Relaxed crystal structures

Li5NbO5 (C2/m), relaxed in r2SCAN:
{"group": "C2/m", "cell": {"a": 9.679, "b": 4.012, "c": 5.792, "beta": 108.77}, "sites": [["Li", "2a", 0, 0, 0], ["Li", "4i", 0.2882, 0, 0.1562], ["Li", "4i", 0.3093, 0, 0.6391], ["Nb", "2c", 0, 0, 0.5], ["O", "2d", 0, 0.5, 0.5], ["O", "4i", 0.1462, 0, 0.3265], ["O", "4i", 0.1574, 0, 0.8179]]}

LiTl3O2 (C2/m), relaxed in r2SCAN:
{"group": "C2/m", "cell": {"a": 17.173, "b": 3.359, "c": 9.02, "beta": 109.09}, "sites": [["Li", "4i", 0.0417, 0, 0.1285], ["Tl", "4i", 0.151, 0, 0.4596], ["Tl", "4i", 0.3185, 0, 0.8965], ["Tl", "4i", 0.4391, 0, 0.2643], ["O", "4i", 0.0799, 0, 0.9449], ["O", "4i", 0.4174, 0, 0.7401]]}

LiTl3O2 (C2/m), relaxed in r2SCAN:
{"group": "C2/m", "cell": {"a": 11.29, "b": 5.24, "c": 10.028, "beta": 115.08}, "sites": [["Li", "4g", 0, 0.2575, 0], ["Tl", "4i", 0.3373, 0, 0.3001], ["Tl", "4i", -0.1669, 0, 0.0987], ["Tl", "4i", 0.6343, 0, 0.2953], ["O", "4i", 0.1316, 0, 0.1135], ["O", "4i", 0.4306, 0, 0.1045]]}

LiTl3O2 (P-1), relaxed in r2SCAN:
{"group": "P-1", "cell": {"a": 6.516, "b": 5.639, "c": 8.636, "alpha": 104.44, "beta": 114.62, "gamma": 58.14}, "sites": [["Li", "2i", 0.0114, 0.2625, 0.0372], ["Tl", "2i", 0.6681, 0.7719, 0.3386], ["Tl", "2i", 0.6083, 0.2247, 0.1095], ["Tl", "2i", 0.1933, 0.7092, 0.3281], ["O", "2i", 0.2557, 0.8769, 0.1263], ["O", "2i", 0.8189, 0.679, 0.0983]]}
